Relaxed structures: Fm-3m SnTe(100) on P-4m2 AlInAs2(100) [zincblende (110)]

6 cells of SnTe(100) on 5 of AlInAs2(100), with [01-3] along [02-1]; the film is strained by +3.3% and −1.9% in the plane and +0.1% along its normal. The learned potential PET-MAD placed the film on the substrate, for up to three pairs of terminations. DFT then relaxed up to 6 Å on each side of the interface, with the rest of the substrate held and the rest of the film rigid, and the same atoms of each slab alone.

The strained slab of Fm-3m SnTe(100) alone (42 Sn and 42 Te atoms), relaxed in r2SCAN+rVV10:
84
Lattice="-8.2796 5.8982 0 -4.1398 -11.7964 0 0 0 32" pbc="T T F"
Te -5.205 -10.696 6.521
Te -7.271 -6.759 6.518
Te -3.14 -4.796 6.522
Te -9.343 -2.832 6.519
Te -5.209 -0.856 6.522
Te -7.273 3.069 6.524
Sn -3.915 -7.739 6.608
Sn -10.12 -5.77 6.607
Sn -5.993 -3.814 6.609
Sn -1.843 -1.845 6.61
Sn -8.056 0.124 6.609
Sn -3.914 2.083 6.609
Sn -5.075 -10.695 9.558
Te -4.134 -7.746 9.601
Sn -7.145 -6.765 9.556
Te -10.345 -5.779 9.599
Sn -3.004 -4.795 9.557
Te -6.204 -3.813 9.601
Sn -9.214 -2.828 9.561
Te -2.067 -1.85 9.604
Sn -5.076 -0.865 9.559
Te -8.275 0.117 9.602
Te -4.137 2.082 9.604
Sn -7.145 3.068 9.561
Te -5.072 -10.698 12.832
Sn -4.037 -7.749 12.832
Te -7.141 -6.766 12.832
Sn -10.246 -5.783 12.832
Te -3.002 -4.8 12.832
Sn -6.107 -3.817 12.832
Te -9.211 -2.834 12.832
Sn -1.967 -1.851 12.832
Te -5.072 -0.868 12.832
Sn -8.176 0.115 12.832
Sn -4.037 2.081 12.832
Te -7.141 3.064 12.832
Sn -5.072 -10.698 16.003
Te -4.037 -7.749 16.003
Sn -7.141 -6.766 16.003
Te -10.246 -5.783 16.003
Sn -3.002 -4.8 16.003
Te -6.107 -3.817 16.003
Sn -9.211 -2.834 16.003
Te -1.967 -1.851 16.003
Sn -5.072 -0.868 16.003
Te -8.176 0.115 16.003
Te -4.037 2.081 16.003
Sn -7.141 3.064 16.003
Te -5.072 -10.698 19.175
Sn -4.037 -7.749 19.175
Te -7.141 -6.766 19.175
Sn -10.246 -5.783 19.175
Te -3.002 -4.8 19.175
Sn -6.107 -3.817 19.175
Te -9.211 -2.834 19.175
Sn -1.967 -1.851 19.175
Te -5.072 -0.868 19.175
Sn -8.176 0.115 19.175
Sn -4.037 2.081 19.175
Te -7.141 3.064 19.175
Te -4.111 -7.742 22.402
Te -10.32 -5.776 22.402
Te -6.181 -3.81 22.402
Te -2.041 -1.844 22.402
Te -8.25 0.122 22.402
Te -4.111 2.088 22.402
Sn -5.072 -10.686 22.455
Sn -7.142 -6.754 22.455
Sn -3.002 -4.787 22.455
Sn -9.212 -2.821 22.455
Sn -5.072 -0.855 22.455
Sn -7.142 3.077 22.455
Sn -3.915 -7.764 25.388
Sn -10.124 -5.798 25.388
Sn -5.984 -3.832 25.388
Sn -1.845 -1.866 25.388
Sn -8.054 0.1 25.388
Sn -3.915 2.066 25.388
Te -5.194 -10.714 25.482
Te -7.264 -6.782 25.482
Te -3.124 -4.816 25.482
Te -9.334 -2.85 25.482
Te -5.194 -0.883 25.482
Te -7.264 3.049 25.482

The interface (30 Al, 60 As, 30 In, 42 Sn and 42 Te atoms), relaxed in r2SCAN+rVV10:
204
Lattice="-8.2796 5.8982 0 -4.1398 -11.7964 0 0 0 60.48" pbc="T T F"
As -4.144 -10.325 7.736
As -8.284 -4.427 7.736
As -4.144 -4.427 7.736
As -8.284 1.471 7.736
As -4.144 1.471 7.736
Al -6.213 -9.241 8.479
Al -10.353 -3.343 8.479
Al -6.213 -3.343 8.479
Al -2.074 -3.343 8.479
Al -6.213 2.555 8.479
In -4.138 -11.762 9.967
In -8.278 -5.864 9.967
In -4.138 -5.864 9.967
In -8.278 0.035 9.967
In -4.138 0.035 9.967
As -6.209 -7.475 10.146
As -10.349 -1.577 10.146
As -6.209 -1.577 10.146
As -2.07 -1.577 10.146
As -6.209 4.321 10.146
As -4.14 -10.22 12.133
As -8.28 -4.322 12.133
As -4.14 -4.322 12.133
As -8.28 1.577 12.133
As -4.14 1.577 12.133
Al -6.21 -8.864 12.188
Al -10.35 -2.966 12.188
Al -6.21 -2.966 12.188
Al -2.07 -2.966 12.188
Al -6.21 2.933 12.188
As -6.21 -7.499 14.231
In -8.28 -5.898 14.231
In -4.14 -5.898 14.231
As -10.35 -1.601 14.231
As -6.21 -1.601 14.231
As -2.07 -1.601 14.231
In -8.28 0 14.231
In -4.14 0 14.231
In 0 0 14.231
As -6.21 4.297 14.231
As -4.14 -10.195 16.301
Al -6.21 -8.847 16.301
As -8.28 -4.297 16.301
As -4.14 -4.297 16.301
Al -10.35 -2.949 16.301
Al -6.21 -2.949 16.301
Al -2.07 -2.949 16.301
As -8.28 1.601 16.301
As -4.14 1.601 16.301
Al -6.21 2.949 16.301
As -6.21 -7.499 18.371
In -8.28 -5.898 18.371
In -4.14 -5.898 18.371
As -10.35 -1.601 18.371
As -6.21 -1.601 18.371
As -2.07 -1.601 18.371
In -8.28 0 18.371
In -4.14 0 18.371
In 0 0 18.371
As -6.21 4.297 18.371
As -4.14 -10.195 20.441
Al -6.21 -8.847 20.441
As -8.28 -4.297 20.441
As -4.14 -4.297 20.441
Al -10.35 -2.949 20.441
Al -6.21 -2.949 20.441
Al -2.07 -2.949 20.441
As -8.28 1.601 20.441
As -4.14 1.601 20.441
Al -6.21 2.949 20.441
As -6.21 -7.499 22.511
In -8.28 -5.898 22.511
In -4.14 -5.898 22.511
As -10.35 -1.601 22.511
As -6.21 -1.601 22.511
As -2.07 -1.601 22.511
In -8.28 0 22.511
In -4.14 0 22.511
In 0 0 22.511
As -6.21 4.297 22.511
As -4.14 -10.195 24.58
Al -6.21 -8.847 24.58
As -8.28 -4.297 24.58
As -4.14 -4.297 24.58
Al -10.35 -2.949 24.58
Al -6.21 -2.949 24.58
Al -2.07 -2.949 24.58
As -8.28 1.601 24.58
As -4.14 1.601 24.58
Al -6.21 2.949 24.58
As -6.176 -7.451 26.61
As -10.33 -1.537 26.601
In -4.121 -0.02 26.643
In -0.029 -0.012 26.627
As -6.211 4.322 26.601
In -8.264 -5.895 26.654
In -4.118 -5.825 26.726
As -6.196 -1.604 26.657
As -2.073 -1.641 26.662
In -8.246 0.044 26.708
As -4.143 -10.082 28.629
Al -10.325 -2.915 28.618
Al -6.174 2.958 28.636
Al -6.249 -8.771 28.673
As -8.252 -4.239 28.696
Al -6.158 -2.931 28.749
As -4.12 1.622 28.68
Al -2.067 -2.871 28.82
As -8.279 1.638 28.833
As -4.106 -4.321 28.915
In -8.237 5.681 30.301
As -10.197 -7.46 30.64
In -8.06 -5.83 30.738
In -4.069 0.025 30.739
As -10.314 -1.805 30.769
As -6.119 -1.591 30.801
In -8.294 -0.154 30.801
As -6.276 -7.694 30.852
In -4.171 -6.164 30.864
As -2.003 -1.596 30.935
Sn -7.311 2.743 32.492
Te -7.277 -4.628 33.329
Sn -10.005 -3.181 33.285
Te -4.826 1.226 33.336
Sn -7.629 -7.849 33.631
Sn -5.982 -1.899 33.587
Sn -3.662 -5.571 33.802
Te -4.863 -8.785 33.939
Te -11.165 -6.542 33.928
Te -3.136 -2.785 33.9
Te -9.065 -0.413 33.878
Sn -1.591 0.132 33.94
Te -8.117 -7.716 36.838
Te -4.069 -5.767 36.827
Sn -4.806 -8.728 36.908
Sn -11.044 -6.737 36.925
Te -10.168 -3.737 36.919
Sn -2.824 -2.795 36.904
Te -1.994 0.139 36.925
Sn -7.089 -4.765 36.976
Te -6.102 -1.795 36.976
Sn -8.982 -0.772 36.97
Sn -4.994 1.124 36.999
Te -8.151 2.174 36.957
Te -5.021 -8.693 40.101
Sn -8.126 -7.71 40.101
Te -11.231 -6.727 40.101
Sn -3.987 -5.744 40.101
Te -7.091 -4.761 40.101
Sn -10.196 -3.778 40.101
Te -2.952 -2.795 40.101
Sn -6.056 -1.812 40.101
Te -9.161 -0.829 40.101
Sn -1.917 0.154 40.101
Te -5.021 1.137 40.101
Sn -8.126 2.12 40.101
Sn -5.021 -8.693 43.273
Te -8.126 -7.71 43.273
Sn -11.231 -6.727 43.273
Te -3.987 -5.744 43.273
Sn -7.091 -4.761 43.273
Te -10.196 -3.778 43.273
Sn -2.952 -2.795 43.273
Te -6.056 -1.812 43.273
Sn -9.161 -0.829 43.273
Te -1.917 0.154 43.273
Sn -5.021 1.137 43.273
Te -8.126 2.12 43.273
Te -5.021 -8.693 46.445
Sn -8.126 -7.71 46.445
Te -11.231 -6.727 46.445
Sn -3.987 -5.744 46.445
Te -7.091 -4.761 46.445
Sn -10.196 -3.778 46.445
Te -2.952 -2.795 46.445
Sn -6.056 -1.812 46.445
Te -9.161 -0.829 46.445
Sn -1.917 0.154 46.445
Te -5.021 1.137 46.445
Sn -8.126 2.12 46.445
Sn -5.022 -8.681 49.725
Te -8.2 -7.703 49.671
Sn -11.232 -6.715 49.725
Te -4.061 -5.737 49.671
Sn -7.092 -4.749 49.725
Te -10.27 -3.771 49.671
Sn -2.952 -2.783 49.725
Te -6.13 -1.805 49.671
Sn -9.162 -0.816 49.725
Te -1.991 0.161 49.671
Sn -5.022 1.15 49.725
Te -8.2 2.127 49.671
Sn -8.004 -7.725 52.658
Sn -3.864 -5.759 52.658
Sn -10.074 -3.793 52.658
Sn -5.934 -1.827 52.658
Sn -1.795 0.139 52.658
Sn -8.004 2.105 52.658
Te -5.144 -8.709 52.752
Te -7.214 -4.777 52.752
Te -3.074 -2.811 52.752
Te -9.284 -0.845 52.752
Te -5.144 1.121 52.752
Te -7.214 5.053 52.752
